Relaxed structures: Ima2 Ba2In2O5(100) on F-43m InAs(100)

1 cell of Ba2In2O5(100) on 2 of InAs(100), with [010] along [001]; the film is strained by +2.1% and −0.4% in the plane and −0.6% along its normal. The learned potential PET-MAD placed the film on the substrate, for up to three pairs of terminations. DFT then relaxed up to 6 Å on each side of the interface, with the rest of the substrate held and the rest of the film rigid, and the same atoms of each slab alone.

The interface (16 As, 12 Ba, 28 In and 30 O atoms), relaxed in r2SCAN+rVV10:
86
Lattice="4.3047 4.3047 0 -4.3047 4.3047 0 0 0 61.44" pbc="T T F"
In -4.298 4.301 6.582
As -1.806 4.308 6.707
As 1.816 4.307 6.707
In -2.152 2.154 8.306
In 2.153 2.156 8.308
As 0 2.145 9.843
As 0 6.464 9.844
In 0 0 11.353
In 0 4.305 11.353
As -2.152 4.305 12.874
As 2.152 4.305 12.874
In -2.152 2.152 14.396
In 2.152 2.152 14.396
As 0 2.152 15.918
As 0 6.457 15.918
In 0 0 17.44
In 0 4.305 17.44
As -2.152 4.305 18.962
As 2.152 4.305 18.962
In -2.152 2.152 20.484
In 2.152 2.152 20.484
As 0 2.152 22.006
As 0 6.457 22.006
In 0 0 23.528
In 0 4.305 23.528
As -2.152 4.299 25.04
As 2.152 4.299 25.041
In -2.148 2.147 26.558
In -2.156 6.449 26.557
As 0.001 2.141 28.075
As 0 6.447 28.058
In -4.082 4.285 29.541
In -0.219 4.301 29.539
O -2.151 4.29 30.161
O 0.494 4.327 31.436
O 3.815 4.26 31.439
Ba 2.157 2.172 31.843
Ba 2.158 6.41 31.841
O 0.03 2.138 33.535
O -2.148 4.265 33.525
In 0.025 4.29 33.672
In 4.29 4.29 33.672
O 0.013 6.444 33.687
O 2.154 4.275 33.907
Ba -2.061 2.178 35.465
Ba -2.179 6.362 35.466
O 0.134 0.319 35.924
O -0.319 4.149 35.925
O 2.167 3.283 37.81
In 0.409 4.428 37.809
O 1.022 6.434 37.807
In -0.128 8.188 37.808
O 0.136 0.321 39.69
O -0.324 4.152 39.691
Ba -2.058 2.176 40.151
Ba -2.179 6.362 40.153
O 2.158 4.26 41.823
O 0.046 6.451 41.818
In 0.008 4.295 41.955
In 0.009 8.599 41.955
O 0.044 2.146 42.09
O -2.147 4.26 42.087
Ba 2.126 6.362 43.758
Ba -2.061 6.482 43.758
O 3.986 4.149 44.218
O 0.134 4.623 44.217
O 1.022 2.129 46.099
O -2.137 3.283 46.102
In -0.128 3.884 46.101
In -3.895 4.428 46.101
O 3.98 4.152 47.983
O 0.136 4.625 47.983
Ba 2.125 6.362 48.445
Ba -2.058 6.48 48.443
O -2.169 4.28 50.042
O 0.025 2.123 50.135
In -4.287 4.298 50.159
In 0.038 4.311 50.318
O 2.21 4.286 50.419
O 0.078 6.493 50.359
Ba -2.012 2.288 52.037
Ba -2.11 6.303 52.185
O -0.365 4.214 52.359
O -3.974 4.454 52.646
In 3.927 3.926 54.406
O 2.515 2.746 54.868

The strained slab of Ima2 Ba2In2O5(100) alone (12 Ba, 12 In and 30 O atoms), relaxed in r2SCAN+rVV10:
54
Lattice="4.3047 4.3047 0 -4.3047 4.3047 0 0 0 40.32" pbc="T T F"
O 1.694 1.72 7.185
In -3.816 4.764 7.845
O -0.224 8.304 9.458
O 0.072 4.657 9.848
Ba -1.959 6.413 10.078
Ba 2.014 6.285 10.173
O 0.034 2.079 11.784
O -2.191 4.206 11.85
In -0.008 4.244 11.892
O 2.187 4.271 12.049
O 0.015 6.469 12.135
In 0.012 8.588 12.088
Ba -2.058 2.175 13.778
Ba -2.176 6.359 13.779
O 0.137 0.316 14.237
O -0.317 4.146 14.238
O 2.17 3.279 16.123
In 0.412 4.425 16.122
O 1.024 6.431 16.12
In -0.126 8.185 16.121
O 0.138 0.318 18.003
O -0.322 4.149 18.004
Ba -2.056 2.172 18.464
Ba -2.177 6.359 18.466
O 2.16 4.257 20.136
O 0.048 6.448 20.131
In 0.011 4.292 20.268
In 0.011 8.596 20.267
O 0.047 2.143 20.403
O -2.144 4.257 20.4
Ba 2.128 6.359 22.071
Ba -2.058 6.479 22.07
O 3.988 4.146 22.531
O 0.137 4.62 22.53
O 1.024 2.126 24.413
O -2.135 3.279 24.415
In -0.126 3.881 24.414
In -3.893 4.425 24.414
O 3.983 4.149 26.296
O 0.138 4.622 26.296
Ba 2.127 6.359 26.758
Ba -2.056 6.477 26.756
O 0.027 2.12 28.448
O -2.167 4.277 28.355
In -4.285 4.295 28.472
In 0.041 4.308 28.631
O 2.213 4.282 28.732
O 0.08 6.49 28.672
Ba -2.009 2.284 30.35
Ba -2.108 6.299 30.498
O -0.363 4.21 30.672
O -3.971 4.451 30.959
In -0.376 8.228 32.719
O 2.517 2.743 33.181

The interface (16 As, 12 Ba, 28 In and 30 O atoms), relaxed in r2SCAN+rVV10:
86
Lattice="4.3047 4.3047 0 -4.3047 4.3047 0 0 0 64" pbc="T T F"
As 2.148 4.309 6.924
In 2.151 2.656 8.84
In 2.152 5.948 8.854
As 0.004 2.158 10.294
As -0.005 6.462 10.293
In -4.281 4.311 11.841
In -0.024 4.31 11.841
As -2.152 4.305 13.353
As 2.152 4.305 13.353
In -2.152 2.152 14.875
In 2.152 2.152 14.875
As 0 2.152 16.397
As 0 6.457 16.397
In 0 0 17.919
In 0 4.305 17.919
As -2.152 4.305 19.441
As 2.152 4.305 19.441
In -2.152 2.152 20.963
In 2.152 2.152 20.963
As 0 2.152 22.485
As 0 6.457 22.485
In 0 0 24.007
In 0 4.305 24.007
As -2.152 4.305 25.529
As 2.152 4.305 25.529
In 2.15 2.158 27.037
In 2.149 6.454 27.053
As 0.008 2.126 28.586
As -0.015 6.441 28.588
In 0.041 4.272 30.101
In 4.264 4.274 30.123
As -2.145 4.101 31.651
In 2.142 4.68 31.759
O -2.155 2.468 32.333
O -2.132 4.986 33.164
O 2.093 4.12 33.724
Ba 0.066 2.333 33.966
Ba -0.069 6.64 33.969
O 0.034 0.148 35.686
O -2.122 2.338 35.689
In 2.151 4.469 35.85
O -0.032 4.47 35.854
O 2.165 2.295 35.998
In -2.154 4.465 35.958
Ba -0.044 2.224 37.644
Ba 0.074 6.649 37.643
O -2.489 4.315 38.103
O 2.269 4.79 38.102
O -0.003 3.449 39.987
In 2.006 4.05 39.986
In -1.761 4.594 39.986
O -1.148 6.6 39.985
O -2.494 4.318 41.868
O 2.27 4.792 41.868
Ba -0.045 2.224 42.33
Ba 0.076 6.647 42.328
O 2.181 2.313 43.995
O -0.012 4.426 44.001
In -2.162 4.462 44.133
In 2.144 4.461 44.132
O -0.012 0.122 44.264
O -2.126 2.312 44.268
Ba 0.074 2.344 45.935
Ba -0.044 6.528 45.936
O 1.816 4.315 46.395
O -2.036 4.79 46.395
O -1.148 2.296 48.277
In -2.298 4.05 48.278
In 2.544 4.594 48.279
O -0.003 7.754 48.28
O 1.81 4.318 50.161
O -2.034 4.792 50.161
Ba 0.077 2.342 50.621
Ba -0.045 6.529 50.623
O -0.034 0.142 52.22
O -2.145 2.29 52.313
In 2.152 4.465 52.336
O 2.212 2.355 52.537
In -2.131 4.477 52.496
O 0.04 4.452 52.596
Ba 0.123 6.759 54.215
Ba 0.025 2.164 54.363
O -2.535 4.38 54.536
O 2.466 4.62 54.824
In 1.757 4.093 56.584
O 0.345 2.913 57.046
